Relaxed surfaces of SnV3O9 (Cc)

Miller indices refer to the conventional cell with roughly a = 14.7 Å, b = 7.2 Å, c = 10.5 Å, beta = 126.5°. A slab's termination, or an adsorbate's site, needn't be the most stable one. Unless it was free, the lattice is the bulk crystal's, which may come from another functional.

A (010) slab (54 O, 6 Sn and 18 V atoms, net moment 2 μB), relaxed in r2SCAN+U with the first 30 atoms held:
78
Lattice="10.2769 0 0 1.7856 11.5171 0 0 0 25.1516" pbc="T T F"
O 6.753 2.214 9.065
Sn 0.002 0.002 9.515
Sn 0.895 5.761 9.58
O 7.646 7.973 10.03
O 5.303 9.486 10.097
O 8.432 0.22 10.34
O 2.753 5.514 10.428
V 7.315 1.465 10.649
V 3.846 4.236 10.611
O 2.114 9.791 10.552
O 10.884 7.464 10.655
O 0.835 1.098 11.027
O 10.318 4.668 11.105
V 6.496 8.672 11.073
O 3.059 2.882 11.291
O 8.198 2.882 11.356
O 5.18 4.668 11.542
O 5.974 1.098 11.62
V 1.358 8.672 11.574
V 2.177 1.465 11.998
V 8.985 4.236 12.036
O 5.745 7.464 11.992
O 7.252 9.791 12.095
O 7.891 5.514 12.219
O 3.294 0.22 12.307
O 10.441 9.486 12.55
O 2.508 7.973 12.617
Sn 5.141 0.002 13.132
Sn 6.034 5.761 13.067
O 1.615 2.214 13.582
Sn 5.097 0.098 5.83
O 11.125 8.963 5.902
O 10.267 3.247 6.19
O 9.122 11.08 6.235
O 5.203 1.841 6.795
V 10.007 9.842 6.873
O 2.166 1.984 6.994
O 6.425 4.177 7.202
V 2.046 8.595 7.359
V 0.802 2.746 7.484
O 8.892 8.734 7.549
O 3.788 9.046 7.492
O 6.947 6.799 7.644
O 6.116 10.63 7.616
V 5.65 3.03 7.941
O 1.656 7.216 8.143
O 11.326 10.07 8.116
O 9.985 1.513 8.364
V 8.203 7.312 8.44
V 4.793 10.11 8.484
O 1.265 4.158 8.566
O 9.315 6.075 8.719
O 3.797 11.361 8.876
O 4.396 3.759 9.051
O 9.534 3.76 13.601
O 8.933 11.357 13.781
O 4.172 6.069 13.921
O 6.398 4.157 14.08
V 3.059 7.304 14.205
V 9.927 10.102 14.165
O 4.835 1.511 14.282
O 6.787 7.211 14.508
O 6.176 10.064 14.526
V 0.499 3.021 14.71
O 1.799 6.782 14.991
O 11.251 10.612 15.039
O 3.747 8.719 15.108
V 5.923 2.749 15.163
O 8.921 9.036 15.152
V 7.177 8.593 15.287
O 1.269 4.158 15.469
O 7.281 1.989 15.669
O 10.32 1.816 15.831
V 4.862 9.836 15.771
O 5.1 3.257 16.448
O 3.973 11.076 16.404
O 5.983 8.965 16.745
Sn 10.234 0.083 16.821

A (010) slab with CO added as an adsorbate (1 C, 55 O, 6 Sn and 18 V atoms, net moment 2 μB), relaxed in r2SCAN+U with the first 25 atoms held:
80
Lattice="10.2769 0 0 1.7856 11.5171 0 0 0 25.1516" pbc="T T F"
Sn 5.097 0.098 5.83
O 11.125 8.963 5.903
O 10.267 3.247 6.191
O 9.122 11.08 6.235
O 5.203 1.841 6.796
V 10.007 9.842 6.874
O 2.166 1.984 6.994
O 6.425 4.177 7.202
V 2.046 8.595 7.36
V 0.802 2.746 7.485
O 8.892 8.734 7.55
O 3.788 9.046 7.492
O 6.947 6.799 7.645
O 6.116 10.63 7.617
V 5.65 3.03 7.941
O 1.656 7.216 8.144
O 11.326 10.07 8.116
O 9.985 1.513 8.365
V 8.203 7.312 8.441
V 4.793 10.11 8.484
O 1.265 4.158 8.567
O 9.315 6.075 8.72
O 3.797 11.361 8.876
O 6.753 2.214 9.065
O 4.396 3.759 9.051
Sn 11.139 5.743 9.542
Sn 0.015 0.066 9.553
O 5.229 9.227 9.963
O 7.716 7.929 10.061
O 8.356 0.249 10.336
O 2.733 5.555 10.453
V 7.327 1.57 10.563
V 3.786 4.256 10.579
O 2.057 9.85 10.586
O 10.949 7.447 10.721
V 6.471 8.617 11.023
O 10.239 4.734 11.14
O 0.866 1.024 11.185
O 2.966 2.875 11.346
O 5.967 1.133 11.443
O 8.206 2.823 11.416
O 5.067 4.717 11.565
V 1.488 8.628 11.599
O 7.164 9.892 11.858
O 5.808 7.458 12.031
V 2.184 1.503 12.105
V 8.973 4.265 12.114
O 7.846 5.514 12.181
O 3.288 0.23 12.305
O 2.867 7.94 12.367
O 10.781 9.297 12.859
Sn 5.204 0.039 13.043
Sn 6.011 5.706 13.123
O 8.97 11.315 13.5
O 1.586 1.989 13.633
O 9.612 3.866 13.664
O 6.449 4.055 14.065
O 4.304 6.172 14.085
V 3.205 7.493 14.09
V 10.015 10.22 14.202
O 4.941 1.541 14.257
O 7.034 7.117 14.416
O 6.479 10.035 14.469
V 0.652 3.134 14.7
O 1.849 7.076 14.78
O 3.79 8.969 14.909
V 6.001 2.695 15.123
O 1.617 4.271 15.2
O 9.061 9.187 15.2
O 11.053 11.069 15.172
V 7.369 8.437 15.339
O 7.451 1.886 15.615
V 5.118 9.864 15.654
O 10.281 2.339 16.038
O 5.219 3.223 16.395
O 4.649 11.2 16.352
O 6.107 8.814 16.656
Sn 8.859 1.019 16.787
C 8.314 7.139 16.854
O 8.782 6.466 17.616

A (010) slab with CO added as an adsorbate (1 C, 55 O, 6 Sn and 18 V atoms, net moment 2 μB), relaxed in r2SCAN+U with the first 25 atoms held:
80
Lattice="10.2769 0 0 1.7856 11.5171 0 0 0 25.1516" pbc="T T F"
Sn 5.097 0.098 5.83
O 11.125 8.963 5.903
O 10.267 3.247 6.191
O 9.122 11.08 6.235
O 5.203 1.841 6.796
V 10.007 9.842 6.874
O 2.166 1.984 6.994
O 6.425 4.177 7.202
V 2.046 8.595 7.36
V 0.802 2.746 7.485
O 8.892 8.734 7.55
O 3.788 9.046 7.492
O 6.947 6.799 7.645
O 6.116 10.63 7.617
V 5.65 3.03 7.941
O 1.656 7.216 8.144
O 11.326 10.07 8.116
O 9.985 1.513 8.365
V 8.203 7.312 8.441
V 4.793 10.11 8.484
O 1.265 4.158 8.567
O 9.315 6.075 8.72
O 3.797 11.361 8.876
O 6.753 2.214 9.065
O 4.396 3.759 9.051
Sn 11.139 5.743 9.542
Sn 0.014 0.067 9.553
O 5.228 9.228 9.963
O 7.718 7.932 10.059
O 8.352 0.247 10.334
O 2.733 5.552 10.454
V 7.324 1.567 10.562
V 3.786 4.253 10.58
O 2.051 9.851 10.589
O 10.952 7.443 10.725
V 6.47 8.616 11.021
O 10.241 4.729 11.139
O 0.863 1.02 11.189
O 2.965 2.868 11.339
O 5.961 1.128 11.44
O 8.203 2.819 11.415
O 5.065 4.71 11.569
V 1.489 8.626 11.602
O 7.158 9.889 11.863
O 5.805 7.451 12.02
V 2.182 1.503 12.106
V 8.971 4.262 12.11
O 7.846 5.512 12.172
O 3.286 0.231 12.313
O 2.873 7.943 12.367
O 10.781 9.288 12.865
Sn 5.205 0.039 13.047
Sn 6.014 5.708 13.121
O 8.973 11.309 13.493
O 1.59 2.004 13.632
O 9.602 3.864 13.663
O 6.454 4.064 14.072
O 4.308 6.175 14.087
V 3.21 7.496 14.09
V 10.018 10.219 14.204
O 4.948 1.546 14.255
O 7.041 7.124 14.396
O 6.487 10.038 14.474
V 0.647 3.142 14.699
O 1.855 7.079 14.78
O 3.797 8.971 14.909
V 6.006 2.699 15.124
O 1.597 4.29 15.2
O 9.064 9.193 15.212
O 11.058 11.074 15.167
V 7.377 8.433 15.336
O 7.455 1.887 15.613
V 5.126 9.86 15.658
O 10.28 2.343 16.037
O 5.227 3.223 16.4
O 4.658 11.19 16.367
O 6.117 8.803 16.652
Sn 8.863 1.02 16.785
C 8.317 7.097 16.827
O 8.779 6.394 17.564

A (010) slab with H2O added as an adsorbate (2 H, 55 O, 6 Sn and 18 V atoms, net moment 2 μB), relaxed in r2SCAN+U with the first 25 atoms held:
81
Lattice="10.2769 0 0 1.7856 11.5171 0 0 0 25.1516" pbc="T T F"
Sn 5.097 0.098 5.83
O 11.125 8.963 5.903
O 10.267 3.247 6.191
O 9.122 11.08 6.235
O 5.203 1.841 6.796
V 10.007 9.842 6.874
O 2.166 1.984 6.994
O 6.425 4.177 7.202
V 2.046 8.595 7.36
V 0.802 2.746 7.485
O 8.892 8.734 7.55
O 3.788 9.046 7.492
O 6.947 6.799 7.645
O 6.116 10.63 7.617
V 5.65 3.03 7.941
O 1.656 7.216 8.144
O 11.326 10.07 8.116
O 9.985 1.513 8.365
V 8.203 7.312 8.441
V 4.793 10.11 8.484
O 1.265 4.158 8.567
O 9.315 6.075 8.72
O 3.797 11.361 8.876
O 6.753 2.214 9.065
O 4.396 3.759 9.051
Sn 11.137 5.741 9.542
Sn 0.015 0.066 9.551
O 5.231 9.238 9.967
O 7.722 7.941 10.057
O 8.351 0.237 10.33
O 2.728 5.541 10.462
V 7.315 1.553 10.561
V 3.782 4.243 10.581
O 2.074 9.836 10.561
O 10.954 7.439 10.725
V 6.466 8.611 11.021
O 10.23 4.721 11.136
O 0.86 1.004 11.201
O 2.962 2.849 11.329
O 5.955 1.108 11.439
O 8.195 2.803 11.418
O 5.055 4.694 11.58
V 1.504 8.626 11.586
O 7.147 9.869 11.892
O 5.787 7.429 11.991
V 2.18 1.496 12.114
V 8.96 4.251 12.104
O 7.83 5.495 12.16
O 3.281 0.224 12.336
O 2.878 7.94 12.367
O 10.801 9.32 12.83
Sn 5.202 0.027 13.064
Sn 6.004 5.711 13.123
O 8.973 11.317 13.496
O 1.592 2.021 13.635
O 9.586 3.861 13.665
O 6.447 4.071 14.085
O 4.295 6.174 14.093
V 3.203 7.501 14.093
V 10.035 10.226 14.182
O 4.95 1.544 14.263
O 7.046 7.127 14.363
O 6.517 10.032 14.512
V 0.635 3.15 14.696
O 1.839 7.108 14.791
O 3.814 8.965 14.902
V 6.007 2.7 15.129
O 1.562 4.319 15.199
O 9.111 9.162 15.161
O 11.071 11.08 15.159
V 7.414 8.403 15.336
O 7.461 1.894 15.61
V 5.155 9.815 15.686
O 10.274 2.356 16.04
O 5.238 3.229 16.412
O 4.694 11.119 16.448
H 9.309 7.002 16.515
O 6.13 8.72 16.645
Sn 8.867 1.008 16.773
O 8.42 7.274 16.78
H 7.957 6.5 17.123

A (010) slab (54 O, 6 Sn and 18 V atoms, net moment 2 μB), relaxed in r2SCAN+U with the first 25 atoms held:
78
Lattice="10.2769 0 0 1.7856 11.5171 0 0 0 25.1516" pbc="T T F"
Sn 5.097 0.098 5.83
O 11.125 8.963 5.903
O 10.267 3.247 6.191
O 9.122 11.08 6.235
O 5.203 1.841 6.796
V 10.007 9.842 6.874
O 2.166 1.984 6.994
O 6.425 4.177 7.202
V 2.046 8.595 7.36
V 0.802 2.746 7.485
O 8.892 8.734 7.55
O 3.788 9.046 7.492
O 6.947 6.799 7.645
O 6.116 10.63 7.617
V 5.65 3.03 7.941
O 1.656 7.216 8.144
O 11.326 10.07 8.116
O 9.985 1.513 8.365
V 8.203 7.312 8.441
V 4.793 10.11 8.484
O 1.265 4.158 8.567
O 9.315 6.075 8.72
O 3.797 11.361 8.876
O 6.753 2.214 9.065
O 4.396 3.759 9.051
Sn 11.142 5.745 9.542
Sn 0.013 0.067 9.55
O 5.22 9.218 9.959
O 7.716 7.921 10.06
O 8.35 0.245 10.328
O 2.741 5.573 10.443
V 7.333 1.571 10.561
V 3.788 4.269 10.576
O 2.033 9.871 10.619
O 10.97 7.45 10.737
V 6.465 8.605 11.015
O 10.251 4.742 11.145
O 0.845 1.055 11.172
O 2.958 2.896 11.347
O 8.227 2.817 11.401
O 5.985 1.132 11.464
O 5.072 4.727 11.553
V 1.486 8.636 11.626
O 7.162 9.884 11.848
O 5.81 7.448 12.024
V 2.171 1.519 12.088
V 8.984 4.261 12.113
O 3.271 0.235 12.248
O 7.847 5.498 12.181
O 2.882 7.987 12.395
O 10.758 9.277 12.898
Sn 5.165 0.032 13.017
Sn 6.016 5.695 13.137
O 1.592 1.981 13.628
O 8.903 11.224 13.578
O 9.615 3.851 13.661
O 6.415 4.004 14.027
O 4.279 6.142 14.061
V 3.175 7.454 14.106
O 4.902 1.498 14.265
V 9.981 10.152 14.256
O 7.023 7.062 14.416
O 6.359 9.996 14.407
V 0.641 3.108 14.707
O 1.798 6.993 14.717
O 3.728 8.887 15.031
V 5.969 2.67 15.11
O 1.601 4.232 15.24
V 7.324 8.503 15.171
O 11.006 11.007 15.22
O 9.028 9.079 15.27
O 7.418 1.86 15.613
V 5.078 9.795 15.711
O 10.259 2.281 16.019
O 5.186 3.216 16.371
O 4.639 11.108 16.463
O 6.186 8.765 16.604
Sn 8.813 1.024 16.818
